Relaxed structures from a DFT study of P on Al's site in ScAl7N8 (Cm)

They can include metastable forms and reference structures, such as a clean host or a free molecule. Learned potentials proposed many of the starting structures, and made any amorphous part.

A periodic cell (Al27N32PSc4, charge +1, net moment 1 μB), relaxed in DD-RSH-CAM:
64
Lattice="-5.0116 6.3218 5.4805 5.0116 6.3218 -5.4805 -5.0257 6.3218 -5.484" pbc="T T T"
Al 0.036 11.034 -8.197
N -0.629 9.484 -7.381
Al -2.522 9.49 -7.328
Al -2.442 12.642 -7.326
N -0.53 12.642 -7.319
Al -2.522 15.794 -7.328
N -3.097 6.32 -5.482
N 2.446 6.32 -5.464
Al -4.981 9.523 -5.455
N -3.037 9.5 -5.473
Sc -0.005 9.45 -5.473
N 2.061 9.479 -5.479
Sc -5.019 12.642 -5.486
N -2.953 12.642 -5.495
Al -4.981 15.762 -5.455
N -3.037 15.784 -5.473
P -0.165 6.32 -5.428
N -0.675 7.67 -4.584
Al -2.624 7.873 -4.557
Al 2.631 7.939 -4.533
N -5.531 8.061 -4.472
N -5.603 11.008 -4.462
Al -2.465 11.084 -4.541
N -0.579 11.125 -4.518
Al -2.465 14.2 -4.541
N -5.603 14.276 -4.462
N -5.531 17.223 -4.472
N 1.929 4.753 -2.754
N 1.929 7.887 -2.754
Al 0.047 11.07 -2.759
N -3.073 4.722 -2.717
Al 0.028 4.789 -2.743
Al -4.976 7.928 -2.717
N -3.073 7.919 -2.717
Al 0.028 7.851 -2.743
Al -4.987 11.017 -2.707
N -3.087 11.063 -2.716
N -3.087 14.221 -2.716
Al -4.987 14.267 -2.707
N -0.561 12.642 -2.01
N -0.52 3.185 -1.858
N -0.627 6.32 -1.946
N -5.641 9.478 -1.9
N -0.52 9.455 -1.858
Al -2.438 12.642 -1.858
Al -2.436 3.157 -1.826
Al -2.516 6.32 -1.841
Al -2.436 9.484 -1.826
Al -7.593 12.642 -1.799
N -5.623 12.642 -1.625
Al -4.99 6.32 0.02
N -3.033 6.32 0.012
Sc -5.017 9.512 0.007
N -2.951 9.483 0.001
Sc -0.187 12.642 -0.002
Al -2.463 4.732 0.945
Al -2.463 7.908 0.945
Al -2.38 11.023 0.947
Al -7.636 11.089 0.924
N -5.687 11.292 0.897
N -5.591 7.837 0.962
Al -4.965 7.893 2.721
N -3.064 4.742 2.753
N -3.064 7.898 2.753

A periodic cell (Al27N32PSc4), relaxed in DD-RSH-CAM:
64
Lattice="-5.0116 6.3218 5.4805 5.0116 6.3218 -5.4805 -5.0257 6.3218 -5.484" pbc="T T T"
Al 0.041 11.02 -8.181
N -0.633 9.471 -7.368
Al -2.526 9.494 -7.329
Al -2.451 12.64 -7.335
N -0.54 12.64 -7.319
Al -2.527 15.788 -7.336
Sc -0.007 9.409 -5.46
Al -4.987 9.531 -5.457
N -3.06 9.517 -5.482
N 2.069 9.458 -5.478
Sc -5.016 12.64 -5.485
N -2.95 12.642 -5.496
Al -4.971 15.751 -5.45
N -3.038 15.774 -5.48
P -0.122 6.373 -5.396
Al 2.663 7.897 -4.555
N -0.79 7.704 -4.54
Al -2.677 7.878 -4.549
N -5.491 8.078 -4.458
N -5.611 11.013 -4.465
Al -2.469 11.08 -4.541
N -0.581 11.11 -4.536
Al -2.463 14.201 -4.54
N -5.607 14.269 -4.465
N -5.485 17.191 -4.448
Al 0.014 4.796 -2.766
N 1.928 4.756 -2.765
Al -0.001 7.855 -2.759
N 1.918 7.88 -2.772
Al 0.049 11.062 -2.775
N -3.076 4.72 -2.7
Al -4.982 7.939 -2.701
N -3.093 7.922 -2.688
Al -5.009 11.05 -2.695
N -3.092 11.07 -2.713
Al -5.006 14.234 -2.694
N -3.089 14.212 -2.713
N -0.522 12.643 -2.057
N -0.524 3.186 -1.863
N -0.63 6.322 -1.935
N -5.649 9.491 -1.894
N -0.526 9.46 -1.85
Al -2.439 3.149 -1.825
Al -2.519 6.321 -1.835
Al -2.444 9.491 -1.818
Al -7.599 12.641 -1.803
Al -2.398 12.639 -1.838
N -5.677 12.646 -1.668
Al -4.998 6.319 0.017
N -3.041 6.317 0.018
Sc -5.025 9.55 0.015
N -2.95 9.496 0.007
N -8.114 12.641 -0.008
N -2.31 12.62 0.004
Sc -0.193 12.632 -0.012
Al -2.468 4.72 0.943
N -5.59 7.849 0.946
Al -2.467 7.914 0.943
Al -2.334 11.038 0.938
Al -7.645 11.097 0.924
N -5.731 11.297 0.914
N -3.072 4.727 2.743
Al -4.959 7.901 2.706
N -3.068 7.91 2.745

A periodic cell (Al27N32PSc4, charge -1, net moment 1 μB), relaxed in DD-RSH-CAM:
64
Lattice="-5.0116 6.3218 5.4805 5.0116 6.3218 -5.4805 -5.0257 6.3218 -5.484" pbc="T T T"
Al 0 11.034 -8.17
N -0.645 9.462 -7.393
Al -2.523 9.47 -7.338
Al -2.465 12.646 -7.309
N -0.562 12.65 -7.303
Sc -0.054 9.356 -5.472
N 2.016 9.438 -5.475
Al -4.974 9.475 -5.468
N -3.033 9.479 -5.479
N -2.971 12.643 -5.482
Al -4.997 15.815 -5.486
N -3.065 15.795 -5.491
Sc -5.049 12.649 -5.396
P -0.034 6.223 -4.875
N -5.631 10.923 -4.555
Al -2.467 11.07 -4.557
N -0.584 11.096 -4.569
Al -2.472 14.221 -4.561
N -5.642 14.375 -4.559
Al -2.64 7.844 -4.54
Al 2.656 7.914 -4.54
N -5.51 17.26 -4.459
N -0.749 7.702 -4.395
N -5.499 8.045 -4.445
Al -5.028 11.067 -2.78
N -3.092 11.052 -2.756
Al 0.034 11.068 -2.8
Al -5.03 14.235 -2.789
N -3.092 14.245 -2.76
N -3.133 4.731 -2.659
N 1.936 4.749 -2.726
Al -4.991 7.939 -2.69
N -3.1 7.913 -2.68
Al 0.023 7.859 -2.667
N 1.936 7.893 -2.736
Al 0.017 4.761 -2.638
N -5.679 12.653 -2.18
N -0.572 12.641 -2.098
Al -7.539 9.494 -1.858
N -5.655 9.508 -1.908
Al -7.487 12.644 -1.882
Al -2.457 12.651 -1.886
Al -2.468 3.143 -1.818
N -0.544 3.135 -1.816
Al -2.526 6.32 -1.807
N -0.63 6.32 -1.842
Al -2.464 9.507 -1.828
N -0.546 9.495 -1.848
N -8.078 12.636 -0.051
Sc -0.198 12.656 -0.064
Al -5.003 6.323 0.015
N -3.055 6.328 0.032
N -2.996 9.546 -0.001
Sc -5.069 9.608 0.014
N -2.369 12.676 -0.043
Al -2.482 4.703 0.93
N -5.597 7.869 0.913
Al -2.487 7.953 0.93
Al -2.383 11.094 0.932
Al -7.714 11.091 0.957
N -5.857 11.171 1.166
N -3.102 4.716 2.72
Al -4.981 7.898 2.686
N -3.106 7.93 2.721

A periodic cell (Al27N32PSc4, charge -2), relaxed in DD-RSH-CAM:
64
Lattice="-5.0116 6.3218 5.4805 5.0116 6.3218 -5.4805 -5.0257 6.3218 -5.484" pbc="T T T"
Al 0.046 11.017 -8.155
N -0.635 9.445 -7.389
Al -2.52 9.467 -7.328
Al -2.44 12.637 -7.285
N -0.541 12.62 -7.281
Sc -0.043 9.276 -5.465
N 2.043 9.4 -5.475
N -3.082 9.494 -5.495
N -2.954 12.638 -5.46
Al -4.941 15.82 -5.45
N -2.997 15.824 -5.45
Sc -5.042 12.623 -5.347
P 0.069 6.592 -4.756
N -5.637 10.873 -4.565
Al -2.447 11.046 -4.56
N -0.563 11.069 -4.569
Al 2.596 7.826 -4.529
Al -2.711 7.892 -4.499
N -5.515 8.003 -4.457
Al -2.444 14.218 -4.546
N -5.608 14.378 -4.55
N -5.476 17.245 -4.424
N -0.911 7.915 -4.184
Al -5.012 11.027 -2.804
N -3.07 11.021 -2.759
Al 0.039 11.047 -2.788
Al -5.012 14.21 -2.771
N -3.067 4.735 -2.681
N 1.972 4.748 -2.719
Al 0.06 4.855 -2.715
Al -5.022 7.921 -2.676
N 2.001 7.912 -2.662
N -3.074 14.229 -2.747
Al 0.064 7.84 -2.626
N -3.156 7.904 -2.625
N -5.684 12.61 -2.288
N -0.563 12.643 -2.101
N -0.527 3.162 -1.873
N -5.631 9.506 -1.899
Al -7.461 12.64 -1.888
Al -2.45 12.62 -1.881
Al -2.438 3.137 -1.824
Al -2.51 6.325 -1.784
N -0.628 6.316 -1.781
Al -7.504 9.508 -1.828
Al -2.434 9.479 -1.805
N -0.51 9.51 -1.776
Sc -0.186 12.617 -0.061
N -8.061 12.668 -0.052
Al 0.019 3.13 -0.021
Al -4.984 6.303 0.035
N -2.971 9.513 0.02
Sc -5.04 9.631 0.021
N -2.366 12.565 -0.043
N -3.041 6.303 0.056
Al -2.476 4.667 0.944
N -5.576 7.867 0.911
Al -2.457 7.932 0.943
Al -7.576 11.154 0.935
Al -2.331 11.03 0.959
N -5.687 11.323 1.027
N -3.098 4.705 2.734
Al -4.966 7.901 2.68
N -3.092 7.926 2.726

A periodic cell (Al27N32PSc4, charge -3, net moment 1 μB), relaxed in DD-RSH-CAM:
64
Lattice="-5.0116 6.3218 5.4805 5.0116 6.3218 -5.4805 -5.0257 6.3218 -5.484" pbc="T T T"
Al 0.005 11.023 -8.13
N -0.689 9.45 -7.406
Al -2.552 9.46 -7.313
Al -2.47 12.633 -7.291
N -0.572 12.633 -7.281
Al -2.551 15.806 -7.313
Sc 0 9.236 -5.47
N 2.089 9.426 -5.45
N -3.077 9.479 -5.483
N -2.944 12.633 -5.465
N -3.076 15.788 -5.483
N 2.619 6.312 -5.397
Al -4.982 9.456 -5.433
Sc -5.012 12.633 -5.396
Al -4.981 15.811 -5.433
Al -2.412 11.028 -4.574
N -0.542 11.091 -4.581
Al -2.411 14.239 -4.574
Al -2.564 7.872 -4.481
Al 2.651 7.906 -4.49
N -5.62 10.926 -4.528
N -5.62 14.341 -4.528
N -5.501 8.022 -4.408
N -5.501 17.245 -4.408
N -0.819 8.052 -4.202
Al -4.996 10.993 -2.77
N -3.051 11.008 -2.784
Al -0.006 11.043 -2.795
Al -4.996 14.274 -2.77
N -3.051 14.259 -2.785
Al -0.005 4.734 -2.654
N 1.926 4.746 -2.703
Al -0.005 7.889 -2.654
N 1.926 7.877 -2.702
N -3.138 4.728 -2.609
Al -5.007 7.922 -2.649
N -3.139 7.895 -2.609
N -5.777 12.633 -2.254
N -0.591 12.633 -2.047
N -5.7 9.495 -1.925
Al -7.61 12.633 -1.861
Al -2.425 3.144 -1.806
Al -2.505 6.312 -1.787
N -0.613 6.311 -1.822
Al -2.425 9.479 -1.806
Al -2.497 12.633 -1.827
N -0.525 3.099 -1.747
N -0.525 9.524 -1.747
P -4.778 12.634 -0.769
Al -4.983 6.311 0.031
N -2.923 9.519 0.03
Sc -5.011 9.709 0.011
N -8.053 12.633 -0.01
Sc -0.186 12.633 -0.009
N -3.029 6.311 0.057
Al -2.476 4.687 0.946
N -5.553 7.853 0.899
Al -2.476 7.936 0.946
Al -2.361 11.039 0.99
Al -7.576 11.073 1
N -5.83 10.893 1.279
N -3.133 4.71 2.732
Al -5.017 7.902 2.686
N -3.133 7.913 2.732

A periodic cell (Al27N32PSc4, charge -4), relaxed in DD-RSH-CAM:
64
Lattice="-5.0116 6.3218 5.4805 5.0116 6.3218 -5.4805 -5.0257 6.3218 -5.484" pbc="T T T"
Al 0.022 11.092 -8.205
N -0.671 9.591 -7.478
Al -2.509 9.455 -7.321
Al -2.486 12.621 -7.256
N -0.565 12.657 -7.272
Al -2.53 15.797 -7.32
Sc -0.055 9.293 -5.562
Al -4.933 9.355 -5.473
N -3.002 9.425 -5.457
N 2.027 9.426 -5.451
N -3.051 15.777 -5.489
Al -4.964 15.854 -5.497
N -3.16 6.233 -5.397
N 2.538 6.296 -5.437
N -2.989 12.615 -5.427
Sc -5.098 12.637 -5.182
N -5.61 10.758 -4.629
N -0.575 11.073 -4.557
N -5.623 14.482 -4.574
Al -2.527 7.77 -4.527
Al 2.61 7.883 -4.515
Al -2.446 11.032 -4.536
Al -2.444 14.214 -4.545
N -5.537 17.272 -4.466
N -5.533 7.976 -4.411
N -0.675 7.733 -4.349
Al -5.021 10.955 -2.871
N -5.74 12.596 -2.879
Al 0.032 11.049 -2.794
N -3.068 14.255 -2.756
N 1.918 4.746 -2.684
Al 0.018 7.804 -2.661
Al -4.985 7.914 -2.674
N 1.933 7.857 -2.698
N -3.099 11.008 -2.734
Al -5.031 14.292 -2.742
N -3.122 4.73 -2.608
Al -0.004 4.709 -2.607
N -3.084 7.887 -2.647
N -0.641 12.607 -2.077
N -5.669 9.486 -1.926
N -0.524 3.037 -1.752
Al -2.433 3.131 -1.792
Al -2.473 6.298 -1.769
Al -2.443 9.475 -1.794
N -0.538 9.485 -1.845
Al -2.547 12.641 -1.819
Al -7.335 12.678 -1.806
N -0.596 6.288 -1.749
P -5.385 13.173 -0.495
Sc -0.21 12.635 -0.059
Al -4.974 6.284 0.036
N -2.968 9.511 0.023
Sc -5.052 9.613 0.044
N -3.017 6.302 0.07
N -5.576 7.8 0.914
Al -2.439 4.669 0.979
Al -2.441 7.937 0.982
Al -2.395 11.045 0.978
Al -7.551 11.054 1.013
N -5.799 10.838 1.306
Al -4.997 7.858 2.692
N -3.101 4.707 2.767
N -3.116 7.915 2.754

A periodic cell (Al27N32PSc4), relaxed in HSE06:
64
Lattice="-5.0116 6.3218 5.4805 5.0116 6.3218 -5.4805 -5.0257 6.3218 -5.484" pbc="T T T"
Al 0.03 11.028 -8.18
N -0.636 9.474 -7.373
Al -2.527 9.501 -7.335
Al -2.453 12.647 -7.336
N -0.541 12.647 -7.319
Al -2.525 15.793 -7.328
N 2.694 6.348 -5.477
Sc 4.819 6.334 -5.492
Sc -0.014 9.415 -5.464
Al -4.971 9.538 -5.454
N -3.037 9.514 -5.48
N 2.06 9.471 -5.473
Sc -5.015 12.647 -5.486
N -2.95 12.645 -5.497
Al -4.989 15.755 -5.461
N -3.061 15.77 -5.483
P -0.111 6.266 -5.397
N -0.716 7.667 -4.567
Al -2.633 7.868 -4.558
Al 2.674 7.93 -4.541
N -5.606 11.02 -4.466
Al -2.465 11.086 -4.539
N -0.578 11.116 -4.536
Al -2.47 14.208 -4.541
N -5.611 14.273 -4.465
N -5.491 17.21 -4.459
N -5.484 8.097 -4.448
Al -0.001 4.786 -2.759
N 1.918 4.764 -2.772
Al 0.015 7.85 -2.767
N 1.928 7.888 -2.765
Al 0.054 11.062 -2.774
N -3.092 4.721 -2.686
Al -4.969 7.944 -2.698
N -3.073 7.923 -2.7
Al -5.005 11.056 -2.693
N -3.088 11.076 -2.714
Al -5.009 14.234 -2.693
N -3.092 14.217 -2.714
N -0.522 12.644 -2.057
N -0.628 6.322 -1.935
N -5.642 9.495 -1.885
N -0.524 9.457 -1.863
Al -2.446 3.152 -1.818
N -0.526 3.183 -1.849
Al -2.518 6.322 -1.835
Al -2.441 9.496 -1.826
Al -7.599 12.647 -1.803
Al -2.401 12.649 -1.84
N -5.673 12.642 -1.67
Al -4.997 6.325 0.015
N -3.042 6.327 0.017
N -2.943 9.508 0.002
Sc -5.019 9.559 0.022
N -8.115 12.646 -0.009
Al -2.468 4.732 0.942
N -5.592 7.856 0.943
Al -2.47 7.923 0.942
Al -7.693 11.086 0.932
Al -2.353 11.069 0.926
N -5.804 11.258 0.945
N -3.065 4.733 2.745
Al -4.962 7.906 2.707
N -3.07 7.917 2.743

A periodic cell (Al27N32PSc4), relaxed in DD-RSH-CAM:
64
Lattice="-5.0116 6.3218 5.4805 5.0116 6.3218 -5.4805 -5.0257 6.3218 -5.484" pbc="T T T"
Al 0.03 11.027 -8.182
N -0.637 9.475 -7.375
Al -2.527 9.5 -7.336
Al -2.451 12.647 -7.335
N -0.54 12.647 -7.319
Al -2.526 15.794 -7.329
N 2.701 6.346 -5.477
Sc -0.013 9.416 -5.466
Al -4.971 9.537 -5.45
N -3.038 9.514 -5.48
N 2.062 9.47 -5.473
Sc -5.016 12.647 -5.485
N -2.95 12.645 -5.496
Al -4.987 15.756 -5.457
N -3.061 15.771 -5.482
P -0.122 6.271 -5.396
N -0.719 7.669 -4.567
Al -2.633 7.868 -4.557
Al 2.677 7.928 -4.542
N -5.607 11.019 -4.466
Al -2.463 11.087 -4.54
N -0.578 11.117 -4.535
Al -2.469 14.207 -4.541
N -5.611 14.274 -4.465
N -5.491 17.209 -4.458
N -5.485 8.096 -4.448
Al -0.001 4.789 -2.759
N 1.918 4.764 -2.772
Al 0.014 7.848 -2.766
N 1.928 7.888 -2.765
Al 0.053 11.065 -2.775
N -3.093 4.722 -2.688
Al -4.97 7.945 -2.7
N -3.076 7.923 -2.7
Al -5.006 11.053 -2.694
N -3.089 11.075 -2.713
Al -5.009 14.237 -2.695
N -3.092 14.217 -2.713
N -0.522 12.644 -2.057
N -0.526 3.184 -1.85
N -0.63 6.322 -1.935
N -5.644 9.495 -1.887
N -0.524 9.457 -1.863
Al -2.444 3.153 -1.818
Al -2.519 6.323 -1.835
Al -2.439 9.495 -1.825
Al -7.599 12.646 -1.803
Al -2.398 12.648 -1.838
N -5.677 12.642 -1.668
Al -4.998 6.325 0.017
N -3.041 6.327 0.018
N -2.942 9.508 0.002
Sc -5.019 9.557 0.02
N -8.114 12.646 -0.008
Sc -0.193 12.655 -0.012
Al -2.467 4.73 0.943
N -5.593 7.856 0.944
Al -2.468 7.924 0.943
Al -7.689 11.088 0.932
Al -2.349 11.069 0.926
N -5.802 11.261 0.941
N -3.068 4.733 2.745
Al -4.962 7.904 2.706
N -3.072 7.916 2.743

A periodic cell (Al27N32PSc4, charge -1, atomic moments summing to 0.6 μB), relaxed in r2SCAN:
64
Lattice="-5.0116 6.3218 5.4805 5.0116 6.3218 -5.4805 -5.0257 6.3218 -5.484" pbc="T T T"
Al 0.021 11.029 -8.167
N -0.646 9.458 -7.393
Al -2.529 9.472 -7.34
Al -2.469 12.64 -7.315
N -0.564 12.635 -7.302
Sc -0.057 9.343 -5.465
N 2.026 9.421 -5.485
Al -5.002 9.474 -5.492
N -3.071 9.496 -5.497
N -2.96 12.645 -5.486
Al -4.97 15.81 -5.467
N -3.03 15.809 -5.482
Sc -5.045 12.635 -5.395
P -0.017 6.461 -4.894
Al 2.618 7.866 -4.552
Al -2.47 11.063 -4.565
N -0.583 11.096 -4.571
Al -2.464 14.22 -4.559
Al -2.715 7.882 -4.521
N -5.515 8.027 -4.461
N -5.645 10.91 -4.547
N -5.633 14.363 -4.543
N -5.502 17.238 -4.442
N -0.865 7.809 -4.297
N -3.091 11.036 -2.764
Al -5.023 11.051 -2.78
Al 0.03 11.064 -2.795
Al -5.022 14.22 -2.769
N -3.093 14.234 -2.758
N -3.097 4.733 -2.682
Al 0.024 4.787 -2.679
N 1.933 4.751 -2.742
Al -5.017 7.925 -2.687
N -3.139 7.911 -2.654
N 1.937 7.897 -2.73
Al 0.021 7.882 -2.638
N -5.666 12.632 -2.142
N -0.581 12.647 -2.107
N -0.547 3.152 -1.853
Al -7.531 9.497 -1.858
N -5.655 9.501 -1.916
Al -7.487 12.644 -1.868
Al -2.465 12.632 -1.892
Al -2.465 3.138 -1.832
Al -2.525 6.324 -1.804
N -0.633 6.323 -1.847
Al -2.465 9.496 -1.82
N -0.539 9.508 -1.812
Sc -0.197 12.627 -0.068
Al -5 6.32 0.014
N -3.055 6.312 0.036
N -2.989 9.517 0.002
Sc -5.066 9.62 0.013
N -2.393 12.599 -0.047
N -8.071 12.654 -0.046
Al -2.49 4.689 0.933
N -5.593 7.867 0.91
Al -2.484 7.934 0.932
Al -2.361 11.04 0.94
Al -7.643 11.121 0.939
N -5.749 11.289 1.07
N -3.105 4.72 2.727
Al -4.977 7.903 2.68
N -3.099 7.92 2.724
